Relaxed point defects in YMoN3 (C2/c)

Each is one defect in a periodic cell, named by the atoms that it adds and removes. Nearby atoms may have rearranged, and its site needn't be the most stable one. Unless it was free, the lattice is the bulk crystal's, which may come from another functional.

Y in place of one Mo atom (Mo15N48Y17, charge -2, atomic moments summing to 0.7 μB), loosely relaxed in r2SCAN:
80
Lattice="-10.9265 0 -0.0175 -2.2058 9.3969 5.7953 2.2058 9.3969 -5.7953" pbc="T T T"
N -4.838 9.283 -5.591
N -7.782 8.376 -5
Mo -1.46 8.488 -4.498
Y 1.625 10.17 -4.476
Mo -6.088 8.548 -4.315
Y -3.791 11.314 -4.31
N 0.26 8.264 -3.866
N -5.517 6.975 -3.776
N 0.064 11.693 -3.829
N -2.599 9.434 -3.276
N -8.584 13.965 -2.783
N -5.943 9.469 -2.672
N -0.651 4.661 -2.551
N -0.671 14.065 -2.546
N -8.632 7.12 -2.14
N -8.882 10.426 -2.147
N -3.529 5.775 -1.972
N -3.132 11.81 -1.898
N -3.525 15.247 -1.944
Y -10.228 2.877 -1.551
Y -10.309 8.544 -1.557
Mo -2.484 10.23 -1.57
Mo -8.141 5.539 -1.465
Y -10.203 12.304 -1.542
Y -4.945 3.907 -1.411
Y -5.032 7.497 -1.415
Mo -7.196 10.237 -1.438
Y -4.84 13.271 -1.411
Mo -8.21 15.041 -1.372
Mo -1.801 5.598 -1.322
Mo -1.812 15.014 -1.316
N -0.76 10.437 -0.95
N -6.588 2.41 -0.871
N -1.112 7.164 -0.945
N -6.602 11.809 -0.921
N -1.061 16.555 -0.932
N -6.392 5.69 -0.806
N -6.418 15.047 -0.845
N -3.733 9.33 -0.382
N -9.393 4.911 -0.284
N -9.469 14.42 -0.003
N -7.084 9.281 0.192
N -1.675 4.788 0.371
N -1.752 14.181 0.363
N -9.717 1.969 0.576
N -9.735 11.701 0.749
N -10.009 8.375 0.807
N -4.54 3.625 0.864
N -4.337 6.957 0.901
N -4.644 12.992 0.95
N -4.41 16.339 0.895
Mo -3.651 8.52 1.297
Y -11.417 10.236 1.346
Y -11.312 15.927 1.379
Y -6.032 5.469 1.517
Y -11.395 6.583 1.451
Mo -8.309 8.512 1.479
Y -6.138 11.261 1.455
Mo -9.248 13.247 1.455
Y -6.05 14.89 1.477
Y -9.195 3.759 1.616
Mo -2.864 3.85 1.563
Mo -2.921 13.226 1.571
N -2.173 11.681 1.94
N -7.766 6.934 2.031
N -1.924 8.347 1.958
N -7.516 13.092 2.051
N -7.174 3.652 2.177
N -4.896 9.425 2.473
N -10.513 13.838 2.764
N -8.174 9.491 3.089
N -10.815 7.231 3.726
N -11.084 10.442 3.68
N -5.549 11.792 3.757
Mo -4.816 10.243 4.161
Y -12.546 8.629 4.255
Y -7.293 7.497 4.388
Mo -9.396 10.253 4.386
N -3.106 10.479 4.763
N -5.976 9.318 5.413

Mo in place of one N atom (Mo17N47Y16, charge +1), loosely relaxed in r2SCAN:
80
Lattice="-10.9265 0 -0.0175 -2.2058 9.3969 5.7953 2.2058 9.3969 -5.7953" pbc="T T T"
N -4.838 9.255 -5.583
N -7.822 8.317 -4.987
Y 1.594 10.041 -4.578
Mo -1.478 8.469 -4.422
Y -3.713 11.17 -4.385
Mo -6.102 8.491 -4.32
N -5.502 6.936 -3.781
N 0.246 8.327 -3.77
N 0.602 11.927 -3.258
N -2.682 9.322 -3.173
Mo -8.434 12.192 -2.776
N -0.639 4.671 -2.654
N -5.988 9.426 -2.689
N -0.825 14.277 -2.647
N -3.467 5.726 -1.982
N -8.641 7.144 -2.04
N -3.186 11.826 -1.979
N -3.66 15.167 -1.978
Y 0.56 2.826 -1.537
Mo -8.036 5.568 -1.523
Y -4.925 7.495 -1.461
Y -10.348 8.583 -1.473
Mo -7.239 10.217 -1.526
Mo -2.601 10.225 -1.518
Y -5.021 13.246 -1.508
Y -4.888 3.835 -1.434
Mo -8.129 14.89 -1.448
Mo -1.751 5.539 -1.348
Mo -1.933 15.093 -1.35
N -7.082 12.055 -1.241
Y -0.094 12.569 -1.022
N -6.579 2.393 -0.858
N -6.308 5.688 -0.852
N -1.06 7.098 -0.927
N -0.898 10.375 -0.847
N -6.415 15.124 -0.804
N -1.255 16.643 -0.847
N -9.33 4.697 -0.396
N -3.853 9.418 -0.299
N -9.47 14.288 -0.098
N -7.15 9.517 0.246
N -1.674 14.046 0.253
N -1.588 4.691 0.366
N -4.287 6.942 0.825
N -10.016 8.351 0.829
N -4.628 12.96 0.787
N -4.329 3.413 0.896
N -9.907 11.716 0.918
N -4.32 16.31 0.872
N -9.823 2.206 1.16
Mo -8.962 3.86 1.258
Mo -3.68 8.504 1.331
Y -11.345 6.574 1.4
Mo -9.189 13.245 1.422
Y -11.378 15.891 1.412
Y -5.898 5.508 1.49
Mo -8.287 8.562 1.464
Y -11.444 10.143 1.457
Y -6.048 11.245 1.471
Mo -2.917 13.194 1.473
Y -6.007 14.87 1.471
Mo -2.713 3.816 1.616
N -7.262 3.627 1.893
N -7.607 6.996 1.905
N -1.958 8.306 1.963
N -2.206 11.66 1.953
N -7.438 13.028 2.018
N -10.003 4.738 2.587
N -4.923 9.303 2.588
N -10.418 14.026 2.671
N -8.235 9.425 3.143
N -10.966 7.011 3.723
N -5.456 11.764 3.719
N -11.162 10.405 3.794
Mo -4.81 10.211 4.216
Y -1.661 8.496 4.277
Y -7.268 7.526 4.367
Mo -9.43 10.236 4.412
N -3.075 10.46 4.832
N -5.974 9.45 5.564

Mo in place of one N atom (Mo17N47Y16, charge +3), loosely relaxed in r2SCAN:
80
Lattice="-10.9265 0 -0.0175 -2.2058 9.3969 5.7953 2.2058 9.3969 -5.7953" pbc="T T T"
N -4.905 9.298 -5.527
N -7.904 8.303 -4.894
Y 1.543 10.104 -4.448
Y -3.637 11.148 -4.414
N -7.622 11.539 -4.37
Mo -6.154 8.482 -4.281
Mo -1.534 8.51 -4.342
N -5.501 6.922 -3.833
N 0.18 8.407 -3.659
N 0.56 11.97 -3.216
N -2.793 9.253 -3.079
N -0.576 4.758 -2.716
N -5.982 9.369 -2.621
Mo -8.452 12.402 -2.609
N -3.452 5.688 -2.016
N -8.755 7.013 -1.964
N -3.596 15.173 -2.043
N -3.001 11.862 -1.928
Mo -7.983 5.462 -1.659
Y 0.429 2.793 -1.566
Mo -7.971 14.957 -1.564
Y -4.887 3.803 -1.516
Y -4.873 7.495 -1.484
Mo -7.24 10.26 -1.542
Y -4.897 13.267 -1.528
Mo -1.747 5.529 -1.376
Y -10.383 8.507 -1.373
Mo -2.644 10.196 -1.44
Mo -1.888 15.15 -1.406
N -6.934 12.073 -1.269
Y -0.302 12.432 -1.033
N -6.543 2.369 -0.854
N -6.287 5.677 -0.936
N -1.147 7.094 -0.874
N -0.941 10.255 -0.773
N -6.313 15.207 -0.847
N -1.367 16.719 -0.818
N -9.229 13.709 -0.686
N -9.148 4.384 -0.516
N -3.949 9.539 -0.181
N -3.84 0.175 -0.115
N -7.278 9.583 0.19
N -1.64 14.069 0.159
N -1.548 4.629 0.317
N -4.295 6.965 0.805
N -4.587 13.009 0.771
N -4.282 3.467 0.887
N -10.066 8.29 0.92
N -4.264 16.339 0.875
N -9.959 11.681 0.995
Mo -8.929 3.762 1.244
Mo -9.102 13.177 1.19
Y -5.923 5.519 1.396
Mo -3.76 8.524 1.401
Y -5.949 11.227 1.423
Mo -2.882 13.245 1.434
Y -5.969 14.891 1.438
Y -0.605 6.59 1.494
Mo -8.328 8.569 1.492
Y -11.49 10.093 1.548
Y -0.666 15.977 1.51
Mo -2.687 3.868 1.624
N -7.229 3.584 1.886
N -7.56 7.044 1.893
N -2.215 11.698 1.924
N -7.407 12.963 1.922
N -2.049 8.346 2.053
N -10.227 14.207 2.375
N -9.93 4.836 2.464
N -5.014 9.241 2.696
N -2.91 5.044 3.058
N -8.283 9.405 3.172
N -5.396 11.779 3.694
N -11 7.054 3.781
N -11.214 10.43 3.851
Y -7.132 7.595 4.333
Mo -4.85 10.227 4.293
Y -1.695 8.523 4.382
Mo -9.467 10.235 4.449
N -3.123 10.45 4.936

Mo in place of one N atom (Mo17N47Y16, charge +5), loosely relaxed in r2SCAN:
80
Lattice="-10.9265 0 -0.0175 -2.2058 9.3969 5.7953 2.2058 9.3969 -5.7953" pbc="T T T"
N -4.915 9.292 -5.491
N -7.901 8.332 -4.869
Y 1.521 10.124 -4.43
Y -3.621 11.141 -4.407
Mo -6.146 8.431 -4.285
Mo -1.56 8.495 -4.308
N -5.509 6.853 -3.907
N 0.161 8.405 -3.64
N 0.591 11.982 -3.213
N -2.829 9.195 -3.015
N -0.553 4.785 -2.727
Mo -8.449 12.498 -2.675
N -5.955 9.244 -2.551
N -3.438 5.614 -2.056
N -3.013 11.847 -1.97
N -3.573 15.14 -2.046
N -8.591 7.24 -1.929
Mo -7.914 5.612 -1.669
N -7.046 11.834 -1.57
Y -4.868 13.261 -1.563
Mo -7.975 15.023 -1.566
Y 0.444 2.813 -1.503
Y -4.908 3.772 -1.543
Y -4.722 7.463 -1.484
Mo -7.252 10 -1.496
Mo -1.748 5.494 -1.395
Mo -2.663 10.198 -1.413
Mo -1.859 15.132 -1.413
Y 0.446 8.455 -1.338
Y -0.288 12.423 -1.036
N -6.229 5.698 -0.95
N -1.238 7.082 -0.854
N -6.299 15.173 -0.878
N -6.538 2.342 -0.837
N -0.953 10.256 -0.76
N -1.358 16.699 -0.798
N -9.194 13.712 -0.746
N -9.11 4.525 -0.542
N -3.859 0.198 -0.052
N -3.969 9.586 -0.124
N -1.627 14.047 0.148
N -7.238 9.518 0.246
N -1.545 4.596 0.309
N -4.582 12.973 0.738
N -4.244 6.966 0.805
N -4.29 3.483 0.884
N -10.095 8.274 0.938
N -4.257 16.33 0.867
N -9.988 11.752 0.983
Mo -8.928 3.881 1.193
Mo -9.103 13.231 1.177
N -9.963 2.327 1.284
Y -5.879 5.524 1.393
Mo -3.768 8.535 1.436
Mo -2.878 13.236 1.429
Y -5.945 14.851 1.407
Y -0.705 6.615 1.512
Mo -8.361 8.505 1.527
Y -5.89 11.175 1.485
Y -0.701 16.001 1.49
Mo -2.687 3.866 1.602
Y -11.477 10.12 1.574
N -7.266 3.604 1.861
N -7.605 6.973 1.905
N -7.419 12.921 1.872
N -2.221 11.708 1.961
N -2.06 8.394 2.085
N -9.986 4.905 2.449
N -10.184 14.304 2.385
N -5.028 9.2 2.757
N -2.876 5.059 3.031
N -8.298 9.362 3.185
N -5.404 11.761 3.703
N -10.976 7.139 3.815
N -11.214 10.454 3.878
Y -7.092 7.577 4.341
Mo -4.867 10.219 4.34
Y -1.712 8.563 4.404
Mo -9.474 10.217 4.47
N -3.14 10.455 4.955

Mo in place of one N atom (Mo17N47Y16, charge +7), loosely relaxed in r2SCAN:
80
Lattice="-10.9265 0 -0.0175 -2.2058 9.3969 5.7953 2.2058 9.3969 -5.7953" pbc="T T T"
N -7.83 8.242 -4.926
Y 1.526 9.832 -4.537
Y -3.277 11.151 -4.358
Mo -6.098 8.386 -4.297
Mo -1.568 8.432 -4.315
N -5.553 6.828 -3.789
N 0.167 8.254 -3.721
N 0.672 12.282 -3.253
N -2.743 9.218 -2.987
Mo -8.407 12.167 -2.98
N -0.553 4.848 -2.768
N -5.912 9.324 -2.633
N -8.792 10.314 -2.276
N -3.476 5.671 -2.062
N -3.05 11.861 -2.094
N -8.67 7.189 -1.965
N -3.645 15.309 -1.981
Mo -7.94 5.654 -1.555
N -6.839 11.968 -1.565
Y 0.226 2.854 -1.538
Y -4.891 3.885 -1.463
Mo -1.753 5.633 -1.48
Y -4.724 7.549 -1.469
Mo -7.131 10.169 -1.482
Y -4.868 13.293 -1.539
Mo -8.118 14.73 -1.526
Y 0.525 8.647 -1.446
Mo -2.636 10.269 -1.409
Mo -1.93 15.237 -1.393
N -1.251 7.245 -1.006
Y -0.18 12.571 -1.008
N -6.235 5.786 -0.87
N -6.429 15.025 -0.934
N -0.927 10.426 -0.775
N -1.333 16.761 -0.751
N -6.783 2.457 -0.488
N -9.073 4.552 -0.396
N -9.387 14.209 -0.257
N -3.942 9.669 -0.126
N -3.853 0.295 0.061
N -1.661 14.053 0.103
N -7.092 18.388 0.069
N -1.51 4.779 0.232
N -7.104 9.572 0.28
Mo -8.242 3.259 0.567
N -4.193 7.053 0.816
N -10.05 8.465 0.826
N -4.597 13.027 0.76
N -4.392 16.335 0.802
N -4.237 3.604 0.866
N -9.916 11.782 0.892
N -9.877 2.386 1.197
Y -0.645 6.784 1.303
Mo -3.725 8.629 1.439
Mo -9.119 13.259 1.391
Mo -2.893 13.276 1.41
Y -6.02 14.846 1.402
Y -5.956 5.804 1.468
Mo -8.352 8.699 1.479
Y -11.467 10.251 1.537
Y -5.864 11.238 1.542
Y -0.59 15.858 1.507
Mo -2.671 4.108 1.556
N -7.275 3.85 1.896
N -7.711 7.156 1.982
N -1.985 8.477 2.046
N -2.264 11.745 1.999
N -7.413 12.954 2.014
N -10.271 14.14 2.619
N -5.013 9.266 2.74
N -2.96 5.224 2.99
N -8.354 9.61 3.165
N -10.93 6.782 3.494
N -5.384 11.806 3.801
N -11.225 10.426 3.948
Y -12.527 8.372 4.308
Y -7.433 7.593 4.394
Mo -4.872 10.224 4.36
Mo -9.518 10.221 4.488
N -3.12 10.402 4.907

Mo in place of one N atom (Mo17N47Y16, charge -1), loosely relaxed in r2SCAN:
80
Lattice="-10.9265 0 -0.0175 -2.2058 9.3969 5.7953 2.2058 9.3969 -5.7953" pbc="T T T"
N -4.827 9.244 -5.582
N -7.808 8.314 -4.986
Y 1.619 10.05 -4.541
Mo -1.468 8.47 -4.429
Y -3.715 11.186 -4.391
Mo -6.085 8.477 -4.321
N -5.495 6.914 -3.768
N 0.252 8.336 -3.765
N 0.612 11.888 -3.264
N -2.666 9.334 -3.192
Mo -8.438 12.211 -2.758
N -0.636 4.659 -2.673
N -5.988 9.411 -2.701
N -0.837 14.272 -2.658
N -3.485 5.729 -1.98
N -8.636 7.151 -2.045
N -3.168 11.826 -1.979
N -3.654 15.165 -1.974
Y 0.503 2.838 -1.547
Mo -8.043 5.57 -1.525
Y -4.944 7.479 -1.472
Y -10.337 8.58 -1.452
Mo -7.234 10.247 -1.532
Mo -2.59 10.219 -1.525
Y -5.001 13.252 -1.504
Mo -8.132 14.896 -1.46
Y -4.883 3.842 -1.423
Mo -1.913 15.09 -1.362
Mo -1.75 5.549 -1.345
N -7.022 12.078 -1.268
Y -0.093 12.564 -1.029
N -6.577 2.399 -0.855
N -1.021 7.106 -0.909
N -6.318 5.681 -0.845
N -0.897 10.368 -0.836
N -6.414 15.124 -0.807
N -1.232 16.64 -0.8
N -9.339 4.71 -0.405
N -3.855 9.415 -0.324
N -9.468 14.297 -0.098
N -7.18 9.516 0.246
N -1.659 14.015 0.238
N -1.616 4.665 0.323
N -4.298 6.958 0.816
N -4.626 12.95 0.793
N -4.379 3.444 0.882
N -10.016 8.339 0.854
N -9.911 11.719 0.92
N -4.319 16.309 0.883
N -9.821 2.233 1.152
Mo -8.965 3.872 1.253
Mo -3.685 8.515 1.318
Y -11.386 6.551 1.385
Mo -9.193 13.253 1.418
Y -11.382 15.898 1.396
Y -5.877 5.488 1.498
Mo -8.284 8.557 1.474
Y -11.443 10.147 1.482
Y -6.062 11.243 1.469
Mo -2.903 13.193 1.471
Y -5.999 14.861 1.477
Mo -2.729 3.777 1.611
N -7.263 3.631 1.904
N -7.57 7.001 1.933
N -1.97 8.309 1.964
N -2.192 11.638 1.97
N -7.441 13.026 2.013
N -10.036 4.762 2.562
N -4.915 9.312 2.585
N -10.421 14.033 2.664
N -8.231 9.438 3.151
N -10.977 7.025 3.727
N -5.47 11.761 3.719
N -11.168 10.414 3.815
Mo -4.816 10.21 4.22
Y -1.673 8.494 4.291
Y -7.265 7.519 4.356
Mo -9.431 10.24 4.417
N -3.091 10.454 4.858
N -5.989 9.434 5.543

Mo in place of one N atom (Mo17N47Y16, charge -3), loosely relaxed in r2SCAN:
80
Lattice="-10.9265 0 -0.0175 -2.2058 9.3969 5.7953 2.2058 9.3969 -5.7953" pbc="T T T"
N -4.87 9.317 -5.547
N -7.797 8.348 -4.928
Mo -1.539 8.509 -4.448
Y -3.741 11.289 -4.375
Mo -6.087 8.507 -4.274
Y -9.261 10.161 -4.323
N -5.481 6.93 -3.777
N 0.178 8.333 -3.799
N 0.291 11.863 -3.767
N -2.715 9.354 -3.184
N -5.97 9.396 -2.628
N -0.679 4.656 -2.47
N -0.86 13.999 -2.388
N -3.487 5.704 -2.031
N -8.726 7.144 -2.04
N -8.925 10.349 -1.976
N -3.227 11.822 -2.014
N -3.6 15.239 -1.974
Mo -8.158 14.776 -1.763
Mo -7.949 5.588 -1.683
Y 0.453 2.769 -1.468
Y -4.895 3.876 -1.462
Y -4.848 7.489 -1.462
Y 0.514 8.581 -1.467
Mo -2.619 10.254 -1.522
Y -5.006 13.251 -1.513
Mo -7.207 10.181 -1.361
Y -10.351 12.208 -1.424
Mo -1.815 5.541 -1.228
Mo -1.927 15.03 -1.225
N -6.413 15.008 -1
N -6.59 2.43 -0.887
N -6.273 5.775 -0.872
N -1.166 7.164 -0.915
N -0.915 10.428 -0.875
N -1.104 16.561 -0.873
N -6.593 11.744 -0.847
N -9.106 4.539 -0.674
N -9.268 14.067 -0.384
N -3.86 9.442 -0.269
N -7.036 9.285 0.299
N -1.786 14.22 0.464
N -1.586 4.871 0.638
N -4.557 3.611 0.815
N -10.033 8.481 0.807
N -4.208 6.927 0.912
N -9.818 11.679 0.877
N -4.627 13.024 0.882
N -4.418 16.349 0.861
N -9.883 2.341 1.062
Mo -8.843 3.853 1.054
Mo -9.102 13.246 1.278
Y -0.564 6.825 1.413
Mo -3.697 8.555 1.376
Y -11.483 10.302 1.448
Y -5.995 11.23 1.442
Y -6.062 14.865 1.383
Y -11.471 16.008 1.421
Y -5.962 5.575 1.483
Mo -8.327 8.537 1.494
Mo -2.955 13.253 1.621
Mo -2.965 3.959 1.689
Mo -11.11 3.874 1.913
N -7.768 6.929 1.949
N -7.231 3.714 2.013
N -1.988 8.502 2.04
N -7.412 13.007 1.998
N -2.198 11.701 2.062
N -10.27 14.207 2.416
N -4.938 9.342 2.618
N -8.228 9.422 3.152
N -10.959 7.027 3.642
N -11.151 10.437 3.817
N -5.406 11.803 3.798
Y -12.525 8.525 4.34
Mo -4.812 10.218 4.281
Y -7.332 7.463 4.359
Mo -9.424 10.257 4.417
N -3.099 10.373 4.947
N -6.08 9.444 5.517

Mo in place of one N atom (Mo17N47Y16, charge +2, atomic moments summing to 0.9 μB), loosely relaxed in r2SCAN:
80
Lattice="-10.9265 0 -0.0175 -2.2058 9.3969 5.7953 2.2058 9.3969 -5.7953" pbc="T T T"
N -4.908 9.307 -5.521
N -7.9 8.309 -4.881
Y 1.559 10.123 -4.427
Y -3.642 11.161 -4.42
Mo -6.151 8.487 -4.273
Mo -1.532 8.517 -4.349
N -7.584 11.523 -4.335
N -5.496 6.922 -3.835
N 0.181 8.424 -3.661
N 0.607 11.986 -3.19
N -2.788 9.262 -3.087
N -0.564 4.76 -2.72
N -0.75 14.382 -2.716
N -5.968 9.358 -2.609
Mo -8.468 12.431 -2.581
N -3.605 15.177 -2.052
N -3.455 5.689 -2.022
N -8.769 7.005 -1.959
N -3 11.866 -1.932
Mo -7.99 5.455 -1.661
Y 0.408 2.794 -1.573
Mo -7.971 14.958 -1.572
Y -4.883 3.808 -1.51
Y -4.874 7.486 -1.486
Mo -7.228 10.27 -1.535
Y -4.89 13.274 -1.528
Mo -1.741 5.534 -1.378
Y -10.388 8.509 -1.369
Mo -2.642 10.201 -1.444
Mo -1.889 15.146 -1.414
N -6.887 12.058 -1.249
Y -0.32 12.458 -1.043
N -6.548 2.373 -0.868
N -6.295 5.677 -0.939
N -1.14 7.106 -0.868
N -0.943 10.264 -0.775
N -6.312 15.21 -0.848
N -1.335 16.708 -0.794
N -9.215 13.688 -0.686
N -9.145 4.365 -0.523
N -3.945 9.546 -0.184
N -7.279 9.582 0.197
N -1.64 14.06 0.173
N -1.544 4.628 0.283
N -4.299 6.972 0.796
N -4.583 13.016 0.773
N -4.329 3.483 0.865
N -10.067 8.288 0.923
N -4.264 16.343 0.879
N -9.96 11.674 1.005
Mo -8.931 3.749 1.245
Mo -9.105 13.172 1.188
Y -5.905 5.502 1.401
Mo -3.762 8.527 1.397
Y -5.951 11.235 1.409
Mo -2.875 13.249 1.433
Y -5.97 14.888 1.436
Y -0.614 6.578 1.475
Mo -8.328 8.566 1.491
Y -0.675 15.981 1.501
Mo -2.705 3.843 1.593
Y -11.498 10.094 1.551
N -7.229 3.588 1.89
N -7.552 7.046 1.885
N -2.212 11.692 1.933
N -7.405 12.963 1.92
N -2.054 8.344 2.05
N -10.224 14.219 2.365
N -9.93 4.839 2.454
N -5.012 9.241 2.696
N -8.288 9.398 3.178
N -5.394 11.779 3.691
N -11.02 7.045 3.77
N -11.218 10.429 3.854
Y -7.131 7.59 4.327
Mo -4.851 10.228 4.293
Y -1.7 8.516 4.391
Mo -9.472 10.235 4.449
N -3.129 10.45 4.952
N -6.057 9.571 5.668

Mo in place of one N atom (Mo17N47Y16, charge +4, atomic moments summing to 0.9 μB), loosely relaxed in r2SCAN:
80
Lattice="-10.9265 0 -0.0175 -2.2058 9.3969 5.7953 2.2058 9.3969 -5.7953" pbc="T T T"
N -4.906 9.286 -5.524
N -7.899 8.311 -4.886
Y 1.549 10.108 -4.445
Y -3.639 11.14 -4.411
N -7.656 11.589 -4.392
Mo -6.147 8.467 -4.283
Mo -1.541 8.508 -4.332
N -5.504 6.902 -3.85
N 0.177 8.413 -3.654
N 0.583 11.983 -3.2
N -2.802 9.241 -3.061
N -0.577 4.763 -2.719
N -5.965 9.34 -2.606
Mo -8.476 12.46 -2.644
N -3.452 5.661 -2.027
N -8.724 7.06 -1.964
N -3.591 15.168 -2.043
N -2.997 11.863 -1.936
Mo -7.967 5.496 -1.665
Y 0.435 2.795 -1.563
Mo -7.973 14.984 -1.566
Y -4.9 3.792 -1.525
Y -4.83 7.483 -1.485
Mo -7.204 10.2 -1.505
Y -4.881 13.27 -1.539
Mo -1.755 5.511 -1.381
Y 0.491 8.472 -1.352
Mo -2.649 10.198 -1.432
N -6.947 11.995 -1.357
Mo -1.88 15.154 -1.411
Y -0.309 12.433 -1.023
N -6.276 5.685 -0.94
N -1.186 7.085 -0.865
N -6.311 15.197 -0.856
N -6.544 2.358 -0.845
N -0.943 10.253 -0.772
N -1.369 16.723 -0.815
N -9.216 13.708 -0.708
N -9.14 4.41 -0.524
N -3.959 9.554 -0.166
N -3.847 0.182 -0.096
N -7.248 9.547 0.205
N -1.638 14.074 0.155
N -1.558 4.618 0.321
N -4.282 6.968 0.805
N -4.587 12.998 0.758
N -4.288 3.47 0.891
N -10.071 8.281 0.921
N -4.262 16.337 0.877
N -9.959 11.694 0.982
Mo -8.926 3.793 1.226
Mo -9.1 13.187 1.183
Y -5.911 5.526 1.395
Mo -3.763 8.53 1.41
Mo -2.883 13.248 1.427
Y -5.964 14.879 1.428
Y -0.645 6.597 1.501
Mo -8.337 8.543 1.503
Y -5.924 11.212 1.46
Y -0.674 15.986 1.506
Mo -2.695 3.867 1.618
Y -11.481 10.098 1.554
N -7.241 3.594 1.879
N -7.582 7.018 1.904
N -2.208 11.709 1.922
N -7.409 12.948 1.907
N -2.053 8.363 2.06
N -10.215 14.222 2.377
N -9.95 4.861 2.455
N -5.015 9.236 2.717
N -2.902 5.052 3.045
N -8.286 9.394 3.17
N -5.394 11.777 3.707
N -10.992 7.086 3.787
N -11.213 10.436 3.855
Y -7.122 7.594 4.342
Mo -4.851 10.226 4.313
Y -1.7 8.536 4.387
Mo -9.469 10.228 4.452
N -3.122 10.455 4.946

Mo in place of one N atom (Mo17N47Y16, charge +6, atomic moments summing to 0.9 μB), loosely relaxed in r2SCAN:
80
Lattice="-10.9265 0 -0.0175 -2.2058 9.3969 5.7953 2.2058 9.3969 -5.7953" pbc="T T T"
N -4.888 9.319 -5.467
N -7.894 8.407 -4.793
Y 1.493 10.154 -4.417
Y -3.587 11.19 -4.393
Mo -6.103 8.357 -4.323
Mo -1.574 8.511 -4.282
N 0.147 8.41 -3.612
N 0.41 11.99 -3.332
N -2.824 9.164 -2.926
N -0.468 4.877 -2.726
Mo -8.605 12.435 -2.746
N -5.891 8.994 -2.487
N -3.41 5.526 -2.115
N -8.278 10.787 -2.057
N -3.473 15.224 -2.092
N -2.915 11.886 -1.983
N -8.496 7.517 -1.791
Y -4.901 3.755 -1.57
Mo -7.844 5.734 -1.635
Y -4.662 13.389 -1.564
Mo -7.44 9.156 -1.497
Mo -7.919 15.013 -1.544
Y 0.47 2.876 -1.418
Mo -1.736 5.486 -1.415
Y -4.389 7.489 -1.448
Mo -2.64 10.243 -1.37
Mo -1.763 15.188 -1.442
Y 0.282 8.43 -1.299
Y -0.291 12.447 -1.068
N -6.165 5.753 -1.001
N -6.203 15.122 -0.929
N -6.533 2.376 -0.803
N -1.437 7.123 -0.824
N -9.137 13.655 -0.799
N -1.281 16.73 -0.754
N -0.931 10.285 -0.725
N -8.993 4.669 -0.521
N -3.846 0.242 -0.003
N -3.915 9.65 -0.046
N -1.611 14.076 0.116
N -1.505 4.574 0.26
N -7.168 9.452 0.28
N -4.525 12.966 0.735
N -4.193 6.993 0.827
N -4.364 3.596 0.856
N -4.255 16.354 0.868
N -10.129 8.289 0.951
N -10.027 11.865 1.039
N -10.092 2.512 1.094
Mo -8.919 3.938 1.213
Mo -9.084 13.304 1.163
Y -5.875 5.568 1.36
Mo -2.831 13.271 1.445
Y -5.912 14.807 1.359
Mo -2.73 3.939 1.544
Mo -3.745 8.563 1.498
Y -5.848 11.138 1.494
Y -0.731 16.045 1.469
Y -0.752 6.62 1.585
Mo -8.387 8.5 1.553
Y -11.453 10.167 1.618
N -7.785 16.099 1.577
N -7.415 12.889 1.825
N -7.287 3.584 1.944
N -7.646 6.958 1.929
N -2.189 11.756 1.998
N -2.045 8.436 2.155
N -10.136 14.434 2.449
N -9.988 4.883 2.5
N -5.036 9.174 2.801
N -2.77 5.141 3.009
N -8.302 9.38 3.191
N -5.397 11.759 3.691
N -10.932 7.139 3.872
N -11.193 10.5 3.922
Y -7.068 7.605 4.335
Y -12.579 8.612 4.436
Mo -4.858 10.231 4.365
Mo -9.455 10.248 4.498
N -3.135 10.469 4.949

Mo in place of one N atom (Mo17N47Y16, charge -2, atomic moments summing to 0.9 μB), loosely relaxed in r2SCAN:
80
Lattice="-10.9265 0 -0.0175 -2.2058 9.3969 5.7953 2.2058 9.3969 -5.7953" pbc="T T T"
N -4.864 9.313 -5.557
N -7.797 8.345 -4.942
Mo -1.532 8.504 -4.452
Y -3.751 11.287 -4.373
Mo -6.087 8.508 -4.283
Y -9.257 10.153 -4.328
N -5.489 6.933 -3.772
N 0.187 8.325 -3.803
N 0.253 11.834 -3.747
N -2.712 9.356 -3.189
N -5.973 9.419 -2.652
N -0.691 4.654 -2.473
N -0.831 14.014 -2.438
N -3.501 5.707 -2.018
N -8.706 7.152 -2.04
N -8.923 10.358 -1.98
N -3.22 11.827 -2.015
N -3.584 15.236 -1.967
Mo -7.97 5.588 -1.66
Mo -8.158 14.759 -1.731
Y 0.462 2.774 -1.467
Y -4.906 3.871 -1.464
Y -4.871 7.497 -1.458
Y 0.517 8.582 -1.479
Mo -2.613 10.256 -1.529
Y -5.001 13.252 -1.504
Mo -7.206 10.185 -1.367
Y -10.341 12.21 -1.424
Mo -1.825 5.558 -1.223
Mo -1.91 15.01 -1.241
N -6.413 15.008 -0.992
N -6.608 2.432 -0.881
N -6.293 5.762 -0.864
N -1.182 7.174 -0.904
N -0.906 10.435 -0.884
N -6.593 11.746 -0.851
N -1.118 16.551 -0.891
N -9.155 4.579 -0.626
N -3.856 9.451 -0.273
N -9.292 14.077 -0.349
N -7.027 9.276 0.285
N -1.77 14.206 0.445
N -1.529 4.844 0.638
N -4.55 3.613 0.81
N -10.029 8.485 0.799
N -4.213 6.935 0.899
N -9.801 11.67 0.886
N -4.624 13.026 0.891
N -4.415 16.35 0.859
N -9.883 2.351 1.073
Mo -8.873 3.887 1.097
Mo -9.114 13.238 1.299
Y -0.542 6.83 1.412
Mo -3.691 8.557 1.368
Y -6 11.226 1.442
Y -6.063 14.872 1.392
Y -11.457 16.002 1.415
Y -5.953 5.576 1.491
Mo -8.322 8.537 1.486
Y -0.56 10.304 1.453
Mo -2.954 13.258 1.623
Mo -2.941 3.934 1.655
Mo -11.116 3.856 1.928
N -7.768 6.929 1.947
N -7.245 3.724 2.013
N -1.98 8.494 2.027
N -2.211 11.702 2.049
N -7.417 13.012 1.999
N -10.291 14.183 2.455
N -4.929 9.344 2.615
N -8.224 9.432 3.141
N -10.958 7.003 3.641
N -11.154 10.437 3.804
N -5.413 11.798 3.804
Y -12.522 8.517 4.327
Mo -4.805 10.22 4.279
Y -7.328 7.469 4.362
Mo -9.426 10.259 4.411
N -3.092 10.384 4.949
N -6.067 9.438 5.516
